Relaxed structures: Fm-3m TaC(100) on P63/mmc Hf(0001)

7 cells of TaC(100) on 8 of Hf(0001), with [011] along [11-20]; the film is strained by +1.0% and +0.0% in the plane and +0.1% along its normal. The learned potential PET-MAD placed the film on the substrate, for up to three pairs of terminations. DFT then relaxed up to 6 Å on each side of the interface, with the rest of the substrate held and the rest of the film rigid, and the same atoms of each slab alone.

The interface (42 C, 40 Hf and 42 Ta atoms), relaxed in r2SCAN+rVV10:
124
Lattice="3.1827 0 0 0 22.0506 0 0 0 38.4" pbc="T T F"
Hf 1.588 0.919 7.422
Hf 3.179 3.675 7.422
Hf 1.588 6.431 7.422
Hf 3.179 9.188 7.422
Hf 1.588 11.944 7.422
Hf 3.179 14.7 7.422
Hf 1.588 17.457 7.422
Hf 3.179 20.213 7.422
Hf 3.182 1.836 9.843
Hf 1.591 4.593 9.843
Hf 3.182 7.349 9.843
Hf 1.591 10.105 9.843
Hf 3.182 12.861 9.843
Hf 1.591 15.618 9.843
Hf 3.182 18.374 9.843
Hf 1.591 21.131 9.843
Hf 1.591 0.919 12.406
Hf 0 3.675 12.406
Hf 1.591 6.431 12.406
Hf 0 9.188 12.406
Hf 1.591 11.944 12.406
Hf 0 14.7 12.406
Hf 1.591 17.457 12.406
Hf 0 20.213 12.406
Hf 3.182 1.808 14.811
Hf 1.592 4.559 14.796
Hf 0.001 7.278 14.902
Hf 1.592 10.051 14.947
Hf 0 18.439 14.886
Hf 0 12.868 14.97
Hf 1.592 15.662 14.981
Hf 1.592 21.164 14.965
Hf 1.587 1.275 17.344
Hf 0 3.704 17.262
Hf 1.592 6.121 17.348
Hf 1.59 11.812 17.424
Hf 1.591 17.714 17.389
Hf 0 8.838 17.591
Hf 0.001 14.623 17.574
Hf 0 20.417 17.61
C 0 5.306 19.125
C 0 2.084 19.192
C 0.001 17.933 19.162
C 0.001 11.664 19.51
Ta 1.591 3.709 19.783
C 0.001 8.543 19.832
C 0.001 14.79 19.816
C 0.001 20.931 19.831
Ta 1.594 0.424 19.957
Ta 1.592 7.005 19.959
Ta 1.593 10.101 19.994
Ta 1.592 13.226 19.994
Ta 1.593 16.328 19.965
Ta 1.592 19.383 20.013
Ta 0.001 2.167 21.989
C 1.593 3.727 21.962
Ta 0.001 5.287 22.015
C 1.593 0.555 22.053
C 1.592 6.891 22.063
Ta 0.001 8.476 22.083
C 1.592 10.05 22.096
Ta 0.001 11.638 22.058
C 1.593 13.206 22.103
Ta 0.001 14.771 22.09
C 1.593 16.316 22.086
Ta 0.001 17.89 22.107
C 1.593 19.459 22.124
Ta 0.002 20.997 22.093
Ta 1.593 0.588 24.24
C 0.001 2.158 24.225
Ta 1.592 3.717 24.183
C 0.001 5.294 24.23
Ta 1.592 6.878 24.238
C 0.001 8.455 24.297
Ta 1.593 10.029 24.267
C 0.001 11.607 24.279
Ta 1.592 13.183 24.268
C 0.001 14.753 24.304
Ta 1.593 16.32 24.272
C 0.001 17.899 24.284
Ta 1.592 19.482 24.277
C 0.001 21.058 24.3
C 1.592 0.577 26.491
Ta 0.001 2.152 26.491
C 1.593 3.728 26.491
Ta 0.001 5.303 26.491
C 1.593 6.878 26.491
Ta 0.001 8.453 26.491
C 1.593 10.028 26.491
Ta 0.001 11.603 26.491
C 1.593 13.178 26.491
Ta 0.001 14.753 26.491
C 1.593 16.328 26.491
Ta 0.001 17.903 26.491
C 1.593 19.478 26.491
Ta 0.001 21.053 26.491
Ta 1.593 0.577 28.66
C 0.002 2.153 28.737
Ta 1.593 3.727 28.66
C 0.002 5.303 28.737
Ta 1.593 6.877 28.66
C 0.002 8.453 28.737
Ta 1.593 10.027 28.66
C 0.002 11.603 28.737
Ta 1.593 13.177 28.66
C 0.002 14.753 28.737
Ta 1.593 16.327 28.66
C 0.002 17.903 28.737
Ta 1.593 19.477 28.66
C 0.002 21.053 28.737
Ta 0.005 2.156 30.793
Ta 0.005 5.306 30.793
Ta 0.005 8.457 30.793
Ta 0.005 11.607 30.793
Ta 0.005 14.757 30.793
Ta 0.005 17.907 30.793
Ta 0.005 21.057 30.793
C 1.596 0.58 31.011
C 1.596 3.73 31.011
C 1.596 6.88 31.011
C 1.596 10.03 31.011
C 1.596 13.18 31.011
C 1.596 16.33 31.011
C 1.596 19.48 31.011

The strained slab of Fm-3m TaC(100) alone (42 C and 42 Ta atoms), relaxed in r2SCAN+rVV10:
84
Lattice="3.1827 0 0 0 22.0506 0 0 0 25.6" pbc="T T F"
C 3.182 2.13 7.18
C 3.182 5.28 7.18
C 3.182 8.43 7.18
C 3.182 11.58 7.18
C 3.182 14.73 7.18
C 3.182 17.88 7.18
C 3.182 21.03 7.18
Ta 1.591 0.555 7.38
Ta 1.591 3.705 7.38
Ta 1.591 6.855 7.38
Ta 1.591 10.005 7.38
Ta 1.591 13.155 7.38
Ta 1.591 16.305 7.38
Ta 1.591 19.455 7.38
C 1.591 0.554 9.447
C 1.591 3.704 9.447
C 1.591 6.854 9.447
C 1.591 10.005 9.447
C 1.591 13.155 9.447
C 1.591 16.305 9.447
C 1.591 19.455 9.447
Ta 3.182 2.13 9.504
Ta 3.182 5.28 9.504
Ta 3.182 8.43 9.504
Ta 3.182 11.58 9.504
Ta 3.182 14.73 9.504
Ta 3.182 17.88 9.504
Ta 3.182 21.03 9.504
Ta 1.591 0.555 11.652
C 3.182 2.13 11.709
Ta 1.591 3.705 11.652
C 3.182 5.28 11.709
Ta 1.591 6.855 11.652
C 3.182 8.431 11.709
Ta 1.591 10.005 11.652
C 3.182 11.581 11.709
Ta 1.591 13.155 11.652
C 3.182 14.731 11.709
Ta 1.591 16.305 11.652
C 3.182 17.881 11.709
Ta 1.591 19.456 11.652
C 3.182 21.031 11.709
C 1.591 0.555 13.908
Ta 3.182 2.13 13.908
C 1.591 3.705 13.908
Ta 3.182 5.28 13.908
C 1.591 6.855 13.908
Ta 3.182 8.43 13.908
C 1.591 10.005 13.908
Ta 3.182 11.58 13.908
C 1.591 13.155 13.908
Ta 3.182 14.73 13.908
C 1.591 16.305 13.908
Ta 3.182 17.88 13.908
C 1.591 19.455 13.908
Ta 3.182 21.03 13.908
Ta 1.591 0.554 16.078
Ta 1.591 3.704 16.078
Ta 1.591 6.854 16.078
Ta 1.591 10.004 16.078
Ta 1.591 13.155 16.078
Ta 1.591 16.305 16.078
Ta 1.591 19.455 16.078
C 0.001 2.13 16.155
C 0.001 5.28 16.155
C 0.001 8.43 16.155
C 0.001 11.58 16.155
C 0.001 14.73 16.155
C 0.001 17.88 16.155
C 0.001 21.03 16.155
Ta 0.004 2.134 18.21
Ta 0.004 5.284 18.21
Ta 0.004 8.434 18.21
Ta 0.004 11.584 18.21
Ta 0.004 14.734 18.21
Ta 0.004 17.884 18.21
Ta 0.004 21.034 18.21
C 1.594 0.557 18.428
C 1.594 3.707 18.428
C 1.594 6.857 18.428
C 1.594 10.007 18.428
C 1.595 13.157 18.428
C 1.594 16.307 18.428
C 1.594 19.457 18.428
